Relaxed point defects in Ti6C5 (C2/m)

Each is one defect in a periodic cell, named by the atoms that it adds and removes. Nearby atoms may have rearranged, and its site needn't be the most stable one. Unless it was free, the lattice is the bulk crystal's, which may come from another functional.

Al in place of one Ti atom (AlC40Ti47), relaxed in LDA:
88
Lattice="10.4608 0 -0.001 -3.5081 0 9.8579 -3.4764 -9.0368 -4.9284" pbc="T T T"
Ti 0.092 -9.032 -3.763
Ti 5.336 -9.035 -3.761
Al -2.649 -7.457 -3.726
Ti 2.584 -7.455 -3.716
C 0.874 -7.529 -2.467
C 6.104 -7.537 -2.455
C -1.727 -6.024 -2.455
C 3.496 -6.022 -2.464
Ti -3.57 -9.025 -1.179
Ti 1.663 -9.035 -1.171
Ti 4.413 -7.455 -1.211
Ti -0.828 -7.45 -1.219
Ti 1.794 -6.093 -1.208
Ti 7.023 -6.093 -1.213
Ti -0.955 -4.521 -1.17
Ti 4.28 -4.516 -1.169
Ti 1.794 -2.943 -1.21
Ti 7.023 -2.938 -1.209
C -5.229 -9.035 0.001
C 0.003 -9.036 0.001
C -2.613 -7.526 -0.006
C 2.618 -7.53 -0.001
C 0.002 -6.021 0
C 5.234 -6.021 0.003
C 2.617 -4.518 0.002
C 7.844 -4.516 0.002
C 0.001 -3.012 -0.001
C 5.231 -3.01 0.003
C 2.615 -1.502 0.001
C 7.848 -1.502 0.002
C 0.004 -0.018 -0.003
C 5.237 0 0
Ti -1.66 -9.034 1.169
Ti 3.572 -9.036 1.172
Ti -4.406 -7.455 1.215
Ti 0.826 -7.459 1.21
Ti -1.789 -6.093 1.213
Ti 3.439 -6.096 1.212
Ti 0.956 -4.517 1.173
Ti 6.184 -4.516 1.176
Ti -1.791 -2.938 1.214
Ti 3.44 -2.939 1.214
Ti 0.825 -1.57 1.207
Ti 6.055 -1.573 1.213
C -0.874 -7.529 2.465
C 4.358 -7.532 2.473
C -3.49 -6.024 2.466
C 1.743 -6.027 2.467
C 1.739 -3.01 2.465
C 6.974 -3.011 2.466
C -0.872 -1.496 2.462
C 4.357 -1.504 2.467
Ti -2.571 -7.457 3.718
Ti 2.668 -7.449 3.733
Ti 0.042 -6.094 3.719
Ti 5.272 -6.109 3.736
Ti 0.041 -2.935 3.718
Ti 5.269 -2.939 3.719
Ti 2.654 -1.572 3.717
Ti 7.884 -1.577 3.72
Ti -0.087 -9.036 3.759
Ti -2.706 -4.516 3.76
Ti 2.523 -4.514 3.762
C -4.352 -7.543 4.926
C 0.873 -7.528 4.933
C -1.749 -6.023 4.933
C 3.471 -5.999 4.9
C -4.37 -4.525 4.934
C 0.861 -4.514 4.931
C -1.751 -3.01 4.929
C 3.48 -3.007 4.933
C 0.864 -1.502 4.928
C 6.094 -1.506 4.931
Ti -3.547 -6.105 6.137
Ti 1.705 -6.1 6.144
Ti -0.797 -4.516 6.103
Ti 4.429 -4.535 6.101
Ti -3.544 -2.942 6.14
Ti 1.686 -2.935 6.139
Ti -0.926 -1.573 6.139
Ti 4.301 -1.578 6.14
C -0.013 -3.01 7.395
C 5.218 -3.012 7.393
C -2.628 -1.504 7.394
C 2.603 -1.504 7.395
Ti 0.903 -1.578 8.648
Ti 6.133 -1.579 8.646
Ti -1.846 -0.004 8.689
